Relaxed structures from a DFT study of these cases:
- an O vacancy with added 2 H near the interface of amorphous HfO2 on amorphous In3GaZn2O8
- an O vacancy near the interface of amorphous HfO2 on amorphous In3GaZn2O8

They can include metastable forms and reference structures, such as a clean host or a free molecule. Learned potentials proposed many of the starting structures, and made any amorphous part.

A periodic cell (Ga10H2Hf40In30O159Zn20, charge +4), relaxed in r2SCAN:
261
Lattice="11 0 0 0 11 0 0 0 26.6804" pbc="T T T"
O 5.174 3.329 0.046
In 1.699 9.255 0.221
O 4.294 5.834 0.362
O 5.008 0.034 0.528
Ga 0.811 4.083 0.721
O 3.443 8.302 0.765
In 9.617 1.842 0.916
O 10.485 5.389 0.937
O 0.44 7.739 1.099
Zn 4.863 1.817 1.196
O 6.982 5.412 1.403
Zn 6.903 7.466 1.446
O 7.37 9.653 1.473
O 8.87 7.36 1.695
In 9.559 9.418 1.765
O 0.533 2.621 1.889
In 4.807 9.524 1.943
O 0.64 10.183 1.872
Zn 7.149 0.537 1.985
In 1.8 0.932 1.981
Zn 5.689 4.131 1.985
O 1.907 4.98 2.059
In 3.617 6.556 2.15
In 8.814 5.24 2.322
O 9.17 0.428 2.444
O 6.383 2.332 2.427
Ga 0.693 6.413 2.377
O 3.471 2.073 2.632
O 9.087 3.196 2.79
O 5.362 7.652 2.811
O 3.051 10.381 2.991
Zn 3.005 3.814 3.31
O 4.595 4.989 3.39
O 2.044 7.281 3.351
O 5.721 10.824 3.439
O 10.527 5.798 3.681
In 1.448 9.204 3.654
Zn 7.582 2.435 3.9
In 10.941 3.484 3.88
O 10.213 9.104 3.894
Zn 4.095 0.723 3.974
O 0.65 1.26 4.11
O 7.933 5.582 4.298
In 9.897 0.16 4.43
In 5.793 6.472 4.594
In 9.257 7.346 4.603
O 7.299 8.006 4.906
O 7.962 0.663 4.956
O 1.871 3.625 4.956
In 6.659 9.872 4.987
O 7.103 3.126 5.695
O 9.907 3.615 5.704
O 3.827 6.778 5.654
O 1.761 9.248 5.72
O 3.446 1.096 5.88
Ga 8.199 4.616 5.875
O 4.641 9.543 5.937
In 1.36 1.558 6.005
H 3.864 1.903 6.237
In 2.621 5.179 6.205
O 6.337 5.547 6.425
Ga 3.245 8.367 6.368
O 10.633 0.177 6.47
O 9.859 7.91 6.529
In 7.642 1.436 6.906
Zn 5.601 3.719 6.91
Zn 0.219 9.237 6.866
O 6.885 10.401 7.091
Ga 4.931 10.928 7.089
O 5.513 1.639 7.322
O 1.041 5.523 7.449
O 3.835 4.152 7.501
O 8.809 5.223 7.558
In 10.643 3.988 7.698
O 0.961 2.215 7.939
Ga 9.165 7.003 7.924
Zn 6.142 6.409 8.044
O 9.035 2.291 8.156
O 2.889 8.094 8.2
H 4.452 9.221 8.547
In 10.399 0.625 8.57
O 7.565 7.602 8.696
O 0.545 9.796 8.744
O 4.511 10.176 8.761
O 6.26 3.762 8.933
Zn 1.508 6.723 8.923
In 7.214 9.705 9.032
O 10.445 7.055 9.269
Zn 5.642 1.815 9.359
Zn 2.031 2.102 9.518
In 4.274 4.478 9.575
O 7.124 0.748 9.654
In 8.158 3.651 9.665
In 2.449 9.66 9.663
O 9.17 10.054 9.651
O 10.198 4.287 9.807
O 5.301 6.408 9.77
O 3.947 2.418 9.87
O 2.646 5.697 10.229
Ga 10.513 8.827 10.248
O 10.454 1.244 10.532
O 2.26 0.469 10.62
O 1.325 8.076 10.704
Ga 9.88 5.99 10.799
O 6.404 9.086 10.867
In 7.038 7.103 10.983
O 8.085 5.325 11.115
In 8.527 0.632 11.22
O 1.651 2.979 11.25
In 3.812 7.181 11.176
O 9.15 7.746 11.307
O 3.641 9.205 11.449
O 8.432 2.741 11.603
In 10.587 3.061 11.676
Ga 5.225 10.1 11.823
Zn 0.797 0.427 11.918
In 3.594 1.928 11.935
O 4.084 4.113 12.018
In 2.047 4.82 12.138
O 10.826 9.722 12.074
O 5.429 0.897 12.208
O 10.895 5.28 12.181
O 5.471 6.775 12.512
In 1.31 8.343 12.83
Zn 8.048 4.202 12.879
O 7.934 10.632 12.908
O 2.662 6.65 13.095
In 9.148 8.847 13.136
O 10.755 1.532 13.175
Ga 5.014 5.105 13.241
O 2.543 0.945 13.469
O 5.22 9.83 13.712
O 6.399 4.06 13.751
O 1.225 3.932 13.94
O 10.689 7.502 13.866
O 7.75 7.66 14.015
Zn 5.907 7.992 14.072
Hf 6.383 0.448 14.284
O 9.224 4.512 14.369
Hf 10.952 5.58 14.403
Zn 3.347 10.397 14.38
Hf 1.195 2.038 14.713
O 2.271 8.758 14.653
Zn 9.839 0.713 14.793
O 4.328 5.316 14.956
O 5.163 1.921 15.061
O 8.111 0.382 15.361
Hf 3.149 7.011 15.384
O 0.543 10.936 15.359
Zn 8.28 6.736 15.581
O 10.478 2.42 15.701
O 4.909 7.985 15.697
Hf 5.82 3.893 15.757
O 1.48 5.929 15.806
O 2.48 2.394 16.214
O 9.973 5.937 16.234
O 5.881 10.786 16.186
O 7.479 2.759 16.308
O 3.126 10.724 16.299
Hf 9.235 3.847 16.44
O 6.956 5.437 16.36
Hf 1.369 9.728 16.717
Hf 4.345 1.219 16.874
O 7.64 7.956 17.032
Hf 5.816 8.951 17.245
Hf 7.792 0.903 17.326
O 4.693 3.401 17.331
O 2.507 7.843 17.264
O 10.806 8.284 17.364
O 0.13 4.131 17.585
O 9.493 10.687 17.641
Hf 0.647 6.412 17.667
Hf 2.002 3.322 17.915
O 9.223 2.089 18.224
O 8.609 4.642 18.205
O 5.956 1.284 18.324
Hf 7.067 6.022 18.348
Hf 9.048 8.808 18.333
O 5.31 7.397 18.439
O 4.496 9.925 18.535
O 7.235 10.037 18.525
O 1.295 10.672 18.48
O 3.36 1.897 18.677
O 2.188 5.187 18.706
O 0.882 2.139 19.111
Hf 10.478 0.57 19.235
Hf 10.04 3.685 19.435
O 5.975 4.825 19.356
Hf 3.618 8.16 19.411
Hf 5.236 3.011 19.457
O 10.675 5.881 19.495
O 8.341 7.189 19.476
O 1.498 7.723 19.728
O 10.01 9.49 19.991
Hf 2.504 0.683 20.102
Hf 5.906 10.727 20.056
O 6.818 2.437 20.514
Hf 1.526 5.781 20.644
O 4.513 1.05 20.738
O 9.816 1.948 20.69
O 8.709 4.509 20.735
O 3.621 6.584 20.678
O 2.717 9.716 20.746
O 5.083 9.052 20.919
O 0.633 0.192 21.002
O 0.483 3.993 21.025
Hf 9.289 6.355 21.136
O 4.285 3.697 21.161
Hf 0.705 9.077 21.188
O 7.345 10.685 21.39
O 2.295 1.932 21.726
O 0.101 6.977 21.877
Hf 7.478 3.49 21.994
Hf 0.307 2.148 22.073
O 8.009 7.614 22.078
Hf 4.383 5.488 22.241
O 6.397 5.207 22.393
O 2.247 5.615 22.544
Hf 3.897 9.14 22.599
Hf 8.212 9.523 22.644
Hf 4.142 2.157 22.668
O 1.957 8.55 22.82
O 10.223 9.405 22.784
O 4.188 0.034 23.13
O 8.84 5.381 23.093
O 6.19 2.356 23.272
O 8.903 2.606 23.259
O 4.803 7.383 23.297
O 0.614 0.672 23.723
O 4.05 4.048 23.667
O 0.433 3.254 23.806
Hf 7.23 6.597 23.782
Hf 1.337 6.856 23.815
O 7.271 8.65 24.254
O 8.61 10.9 24.258
Hf 9.72 4.193 24.516
O 3.222 1.843 24.592
Hf 7.537 1.684 24.65
Hf 10.512 10.252 24.671
O 6.12 0.191 24.944
O 10.912 5.906 24.911
O 3.676 9.205 24.883
O 5.724 5.798 25.015
O 2.79 6.294 25.059
O 0.558 8.494 25.23
Hf 4.107 0.119 25.266
Hf 1.171 1.905 25.259
O 8.021 3.488 25.482
O 8.373 6.275 25.519
Hf 3.843 4.377 25.632
Hf 4.461 7.406 25.601
Hf 7.281 9.86 26.034
O 10.827 0.578 26.188
O 10.581 3.138 26.183
Zn 6.897 4.832 26.25
O 9.282 9.133 26.231
O 2.152 3.536 26.279
Hf 10.036 7.111 26.348
O 2.362 0.332 26.541
O 6.019 8.309 26.55
O 7.91 0.947 26.651

A periodic cell (Ga10H2Hf40In30O159Zn20, charge +4), relaxed in r2SCAN:
261
Lattice="11 0 0 0 11 0 0 0 26.6804" pbc="T T T"
O 5.171 3.337 0.04
In 1.71 9.271 0.167
O 4.289 5.85 0.35
O 4.989 0.035 0.533
Ga 0.805 4.094 0.696
O 3.425 8.309 0.792
In 9.601 1.852 0.915
O 10.484 5.405 0.931
O 0.454 7.757 1.106
Zn 4.848 1.823 1.18
O 6.968 5.429 1.391
Zn 6.894 7.481 1.439
O 7.351 9.662 1.473
O 8.869 7.378 1.68
In 9.534 9.44 1.759
O 0.614 10.214 1.804
O 0.514 2.643 1.871
Zn 7.132 0.542 1.98
In 1.779 0.954 1.979
Zn 5.704 4.118 1.978
O 1.913 4.987 2.027
In 4.795 9.53 1.954
In 3.62 6.552 2.152
In 8.8 5.254 2.301
O 6.361 2.315 2.443
Ga 0.689 6.397 2.354
O 9.155 0.436 2.468
O 3.456 2.082 2.605
O 9.048 3.2 2.756
O 5.359 7.655 2.818
O 3.019 10.388 3.005
Zn 3.004 3.824 3.291
O 4.601 4.982 3.362
O 2.03 7.25 3.378
In 1.417 9.164 3.501
O 5.698 10.815 3.463
O 10.521 5.799 3.665
In 10.895 3.498 3.845
Zn 7.58 2.397 3.912
O 10.261 9.11 3.895
Zn 4.09 0.757 3.965
O 0.634 1.298 4.098
O 7.941 5.582 4.269
In 9.912 0.172 4.457
In 5.824 6.454 4.576
In 9.284 7.341 4.613
O 1.838 3.682 4.912
O 7.333 8.017 4.878
O 7.976 0.638 5.012
In 6.672 9.879 4.998
O 3.818 6.71 5.597
O 7.088 3.08 5.695
O 9.894 3.574 5.684
O 1.906 9.28 5.692
H 2.35 10.147 5.738
O 3.293 1.031 5.77
Ga 8.151 4.603 5.852
In 1.333 1.765 5.985
O 4.653 9.498 5.995
In 2.599 5.152 6.234
H 3.921 1.558 6.323
O 6.333 5.499 6.371
O 10.739 0.172 6.458
O 9.95 7.941 6.518
Ga 3.414 8.223 6.483
Zn 5.542 3.649 6.861
Zn 0.259 9.272 6.929
In 7.57 1.419 6.975
O 6.934 10.322 7.132
O 5.416 1.54 7.25
Ga 5.029 10.721 7.283
O 3.809 4.116 7.507
O 8.836 5.291 7.46
O 1.009 5.507 7.45
In 10.576 3.998 7.71
Ga 9.219 7.036 7.911
O 0.945 2.263 7.963
O 9.034 2.29 8.136
Zn 6.362 6.105 8.155
O 2.813 8.049 8.186
In 10.429 0.639 8.555
O 7.609 7.541 8.713
O 6.327 4.006 8.783
O 0.633 9.839 8.763
Zn 1.498 6.687 8.95
O 4.557 10.439 8.999
In 7.235 9.627 9.076
O 10.476 7.05 9.277
Zn 5.379 1.336 9.436
Zn 2.045 2.104 9.524
O 7.171 0.797 9.566
In 4.324 4.46 9.566
In 2.616 9.681 9.623
O 9.208 10.028 9.616
In 8.072 3.524 9.716
O 10.103 4.273 9.803
O 5.314 6.399 9.816
O 3.965 2.442 9.893
O 2.658 5.657 10.219
Ga 10.582 8.826 10.238
O 10.434 1.244 10.521
O 2.277 0.472 10.641
O 1.387 8.086 10.686
Ga 9.837 5.966 10.792
O 6.478 9.09 10.943
In 7.025 7.073 11.034
O 8.051 5.283 11.149
In 8.525 0.591 11.197
O 1.629 2.972 11.249
In 3.805 7.159 11.161
O 9.151 7.722 11.295
O 3.643 9.175 11.507
O 8.406 2.691 11.646
In 10.565 3.055 11.674
Ga 5.217 10.076 11.827
Zn 0.793 0.421 11.886
In 3.581 1.93 11.959
O 10.835 9.708 12.049
O 5.433 0.883 12.147
O 4.068 4.096 12.05
In 2.036 4.811 12.126
O 10.878 5.261 12.168
O 5.448 6.777 12.547
In 1.34 8.348 12.81
Zn 8.038 4.202 12.893
O 7.972 10.642 12.922
O 2.649 6.629 13.104
In 9.159 8.828 13.114
O 10.77 1.518 13.165
Ga 4.993 5.104 13.258
O 2.562 0.951 13.501
O 5.238 9.847 13.724
O 6.385 4.058 13.759
O 10.71 7.502 13.847
O 1.218 3.931 13.941
O 7.753 7.657 14.006
Zn 5.91 7.999 14.08
Hf 6.398 0.456 14.282
O 9.223 4.515 14.37
Hf 10.956 5.582 14.392
Zn 3.36 10.392 14.387
Hf 1.191 2.036 14.71
O 2.274 8.759 14.652
Zn 9.834 0.707 14.767
O 4.322 5.314 14.979
O 5.165 1.92 15.054
O 8.114 0.38 15.366
Hf 3.145 7.008 15.382
O 0.536 10.935 15.36
Zn 8.281 6.737 15.575
O 10.466 2.414 15.693
O 4.902 7.993 15.697
Hf 5.819 3.895 15.759
O 1.476 5.929 15.807
O 2.475 2.394 16.216
O 9.974 5.94 16.228
O 5.886 10.796 16.189
O 7.478 2.759 16.309
O 3.126 10.723 16.306
Hf 9.236 3.847 16.433
O 6.957 5.44 16.355
Hf 1.366 9.73 16.71
Hf 4.344 1.222 16.869
O 7.635 7.958 17.026
Hf 5.812 8.956 17.241
Hf 7.789 0.904 17.325
O 4.69 3.397 17.331
O 2.505 7.841 17.268
O 10.801 8.286 17.36
O 0.124 4.129 17.583
O 9.489 10.688 17.641
Hf 0.64 6.414 17.66
Hf 1.997 3.323 17.913
O 9.219 2.09 18.226
O 8.604 4.643 18.202
O 5.951 1.286 18.327
Hf 7.062 6.024 18.341
Hf 9.043 8.81 18.327
O 5.306 7.4 18.435
O 4.49 9.925 18.535
O 7.23 10.037 18.524
O 1.289 10.672 18.478
O 3.356 1.899 18.676
O 2.182 5.189 18.705
O 0.878 2.139 19.111
Hf 10.473 0.571 19.231
O 5.969 4.829 19.349
Hf 10.032 3.687 19.431
Hf 3.608 8.159 19.397
Hf 5.23 3.014 19.453
O 10.668 5.884 19.492
O 8.333 7.192 19.471
O 1.488 7.725 19.726
O 10.002 9.49 19.989
Hf 5.899 10.73 20.05
Hf 2.499 0.683 20.094
O 6.811 2.447 20.514
Hf 1.518 5.784 20.637
O 4.507 1.052 20.739
O 9.81 1.949 20.689
O 8.706 4.514 20.737
O 3.613 6.591 20.675
O 2.711 9.714 20.741
O 5.079 9.056 20.919
O 0.629 0.193 20.998
O 0.479 3.996 21.018
Hf 9.28 6.363 21.129
O 4.279 3.704 21.159
Hf 0.696 9.08 21.183
O 7.341 10.699 21.381
O 2.291 1.934 21.719
O 0.09 6.981 21.876
Hf 7.466 3.502 21.991
Hf 0.305 2.152 22.062
O 8 7.624 22.073
Hf 4.374 5.495 22.236
O 6.388 5.223 22.387
O 2.238 5.618 22.539
Hf 3.884 9.145 22.585
Hf 8.2 9.534 22.634
Hf 4.135 2.162 22.661
O 1.943 8.557 22.819
O 10.21 9.415 22.779
O 4.186 0.031 23.132
O 8.829 5.394 23.094
O 6.18 2.366 23.273
O 8.887 2.616 23.259
O 4.782 7.399 23.303
O 0.606 0.678 23.714
O 4.043 4.055 23.664
O 0.423 3.262 23.794
Hf 7.224 6.612 23.777
Hf 1.325 6.859 23.805
O 7.257 8.665 24.247
O 8.592 10.913 24.252
Hf 9.714 4.201 24.508
Hf 7.525 1.7 24.65
O 3.212 1.847 24.579
Hf 10.493 10.267 24.66
O 10.902 5.915 24.911
O 3.629 9.216 24.91
O 6.106 0.207 24.95
O 5.716 5.811 25.004
O 2.777 6.302 25.056
Hf 1.16 1.914 25.248
O 0.535 8.501 25.221
Hf 4.094 0.13 25.262
O 8.015 3.502 25.484
O 8.366 6.305 25.519
Hf 3.839 4.389 25.626
Hf 4.448 7.415 25.596
Hf 7.266 9.87 26.026
O 10.806 0.599 26.172
O 10.571 3.152 26.173
Zn 6.892 4.853 26.238
O 9.269 9.152 26.229
O 2.148 3.541 26.262
Hf 10.032 7.132 26.346
O 2.349 0.358 26.533
O 6.004 8.321 26.545
O 7.899 0.954 26.654

A periodic cell (Ga10H2Hf40In30O159Zn20, charge +4), relaxed in r2SCAN:
261
Lattice="11 0 0 0 11 0 0 0 26.6804" pbc="T T T"
O 5.169 3.303 0.059
In 1.742 9.258 0.181
O 4.321 5.832 0.352
O 5.023 0.027 0.543
Ga 0.831 4.077 0.718
O 3.464 8.291 0.783
In 9.64 1.843 0.922
O 10.517 5.398 0.945
O 0.485 7.743 1.115
Zn 4.854 1.802 1.229
O 7.014 5.406 1.393
Zn 6.922 7.445 1.436
O 7.354 9.67 1.505
O 8.891 7.374 1.692
In 9.551 9.436 1.768
O 0.629 10.205 1.808
Zn 7.168 0.565 1.942
O 0.549 2.617 1.886
In 1.815 0.934 1.981
Zn 5.728 4.105 1.952
In 4.85 9.513 1.956
O 1.936 4.955 2.063
In 3.639 6.536 2.146
In 8.841 5.241 2.323
O 6.409 2.305 2.433
Ga 0.712 6.378 2.367
O 9.191 0.431 2.478
O 3.488 2.039 2.679
O 9.104 3.193 2.765
O 5.388 7.633 2.82
O 3.047 10.332 2.953
Zn 3.053 3.806 3.323
O 4.634 4.968 3.342
O 2.058 7.239 3.368
In 1.433 9.146 3.498
O 5.688 10.798 3.527
O 10.549 5.791 3.686
Zn 7.624 2.423 3.906
In 10.951 3.451 3.889
O 10.268 9.105 3.9
Zn 4.041 0.678 4.026
O 0.74 1.274 4.122
O 7.942 5.614 4.265
In 10.005 0.189 4.455
In 5.816 6.448 4.57
In 9.296 7.335 4.624
In 6.883 9.958 4.924
O 8.089 0.702 5.024
O 1.911 3.57 4.96
O 7.337 8.033 4.952
O 3.738 6.614 5.587
O 7.085 3.106 5.659
O 9.879 3.614 5.671
O 1.922 9.238 5.676
H 2.415 10.129 5.732
Ga 8.141 4.617 5.845
O 3.274 0.47 5.853
In 1.523 1.624 6.033
O 4.727 9.178 6.188
In 2.551 5.067 6.294
O 6.297 5.505 6.36
O 10.801 0.15 6.458
O 9.956 7.941 6.524
Ga 3.218 8.068 6.495
H 5.449 8.766 6.686
Zn 5.492 3.664 6.856
Zn 0.276 9.258 6.94
Ga 4.692 0.011 7.045
In 7.53 1.462 6.978
O 6.747 10.412 7.021
O 5.443 1.692 7.277
O 8.803 5.3 7.465
O 0.95 5.495 7.464
O 3.792 4.152 7.595
In 10.546 3.964 7.699
O 0.966 2.246 7.947
Ga 9.187 7.048 7.907
O 9.026 2.296 8.129
Zn 6.354 6.079 8.164
O 2.702 8.002 8.214
In 10.416 0.642 8.538
O 7.554 7.594 8.642
O 6.321 4.065 8.799
O 0.597 9.84 8.783
O 4.404 10.529 8.783
Zn 1.433 6.65 8.993
In 7.144 9.693 8.961
Zn 5.313 1.33 9.34
O 10.428 7.062 9.289
O 7.118 0.818 9.526
Zn 2.038 2.123 9.533
In 4.324 4.475 9.628
In 2.59 9.704 9.604
O 9.142 10.034 9.555
In 8.053 3.544 9.719
O 10.081 4.28 9.805
O 5.278 6.44 9.813
O 3.954 2.452 9.924
O 2.629 5.665 10.247
Ga 10.533 8.848 10.231
O 10.39 1.239 10.51
O 2.25 0.485 10.654
O 1.357 8.104 10.71
Ga 9.801 5.978 10.804
O 6.44 9.146 10.856
In 6.993 7.123 10.993
O 8.014 5.314 11.145
In 8.466 0.585 11.156
In 3.763 7.188 11.164
O 1.605 2.985 11.257
O 9.104 7.745 11.293
O 3.65 9.213 11.458
O 8.379 2.696 11.64
In 10.54 3.055 11.661
Ga 5.222 10.097 11.831
Zn 0.753 0.429 11.868
In 3.574 1.934 11.967
O 10.783 9.725 12.041
O 4.058 4.118 12.054
In 2.015 4.821 12.141
O 5.432 0.9 12.181
O 10.85 5.271 12.173
O 5.432 6.81 12.536
In 1.298 8.365 12.817
Zn 8.024 4.218 12.886
O 7.929 10.647 12.898
O 2.628 6.651 13.113
In 9.124 8.845 13.116
O 10.769 1.532 13.165
Ga 4.988 5.134 13.254
O 2.569 0.974 13.522
O 5.221 9.849 13.722
O 6.375 4.085 13.761
O 10.677 7.516 13.852
O 1.207 3.95 13.953
O 7.734 7.681 14.033
Zn 5.889 8.004 14.087
Hf 6.386 0.464 14.277
O 9.204 4.527 14.374
Hf 10.936 5.596 14.394
Zn 3.348 10.403 14.392
Hf 1.188 2.052 14.71
O 2.253 8.777 14.651
Zn 9.832 0.723 14.764
O 4.315 5.332 14.977
O 5.164 1.933 15.062
O 8.111 0.388 15.355
Hf 3.13 7.021 15.375
O 0.533 10.951 15.366
Zn 8.274 6.745 15.584
O 10.459 2.426 15.693
O 4.886 8.006 15.706
Hf 5.812 3.907 15.759
O 1.464 5.946 15.806
O 2.472 2.401 16.221
O 9.966 5.946 16.235
O 5.885 10.8 16.19
O 7.472 2.769 16.312
O 3.125 10.727 16.315
Hf 9.229 3.855 16.437
O 6.951 5.447 16.367
Hf 1.361 9.74 16.712
Hf 4.343 1.229 16.87
O 7.632 7.963 17.041
Hf 5.81 8.962 17.244
Hf 7.789 0.909 17.319
O 4.684 3.41 17.336
O 2.496 7.849 17.27
O 10.798 8.292 17.368
O 0.127 4.136 17.586
O 9.49 10.693 17.643
Hf 0.642 6.422 17.663
Hf 2.001 3.33 17.917
O 9.219 2.094 18.229
O 8.605 4.647 18.21
O 5.953 1.293 18.326
Hf 9.043 8.816 18.336
Hf 7.063 6.03 18.35
O 5.306 7.405 18.441
O 4.494 9.931 18.544
O 7.233 10.047 18.528
O 1.291 10.678 18.485
O 3.359 1.905 18.681
O 2.186 5.197 18.709
O 0.879 2.146 19.115
Hf 10.475 0.575 19.234
Hf 10.039 3.69 19.431
O 5.973 4.833 19.363
Hf 3.612 8.165 19.402
Hf 5.234 3.018 19.453
O 10.674 5.887 19.5
O 8.339 7.195 19.48
O 1.494 7.73 19.735
O 10.007 9.494 19.998
Hf 2.504 0.685 20.099
Hf 5.909 10.736 20.056
O 6.815 2.441 20.517
Hf 1.528 5.787 20.642
O 4.513 1.055 20.743
O 9.814 1.954 20.693
O 8.716 4.515 20.744
O 3.622 6.596 20.683
O 2.719 9.72 20.75
O 5.088 9.06 20.925
O 0.633 0.198 21.003
O 0.486 3.998 21.025
Hf 9.294 6.362 21.131
O 4.287 3.704 21.162
Hf 0.706 9.083 21.19
O 7.348 10.697 21.393
O 2.3 1.934 21.727
O 0.104 6.981 21.884
Hf 7.481 3.494 21.991
Hf 0.311 2.154 22.064
O 8.014 7.623 22.079
Hf 4.39 5.493 22.235
O 6.406 5.217 22.392
O 2.254 5.614 22.544
Hf 3.901 9.145 22.592
Hf 8.217 9.534 22.64
Hf 4.147 2.16 22.662
O 1.959 8.556 22.828
O 10.227 9.413 22.787
O 4.202 0.032 23.14
O 8.85 5.394 23.102
O 6.198 2.36 23.28
O 8.908 2.613 23.262
O 4.803 7.395 23.308
O 0.624 0.675 23.72
O 4.064 4.054 23.666
O 0.441 3.26 23.802
Hf 7.245 6.607 23.778
Hf 1.347 6.855 23.81
O 7.277 8.661 24.257
O 8.615 10.908 24.259
Hf 9.736 4.199 24.514
O 3.233 1.848 24.587
Hf 7.548 1.695 24.652
Hf 10.517 10.264 24.668
O 10.925 5.911 24.919
O 3.664 9.215 24.915
O 6.132 0.199 24.956
O 5.743 5.802 25.01
O 2.801 6.3 25.063
O 0.556 8.499 25.234
Hf 4.12 0.131 25.269
Hf 1.182 1.914 25.251
O 8.037 3.494 25.489
O 8.392 6.302 25.526
Hf 3.866 4.373 25.632
Hf 4.472 7.407 25.598
Hf 7.286 9.861 26.033
O 10.836 0.596 26.178
O 10.595 3.151 26.185
Zn 6.938 4.864 26.235
O 9.287 9.148 26.245
O 2.168 3.54 26.271
Hf 10.062 7.127 26.357
O 2.379 0.35 26.543
O 6.037 8.306 26.56
O 7.935 0.943 26.657
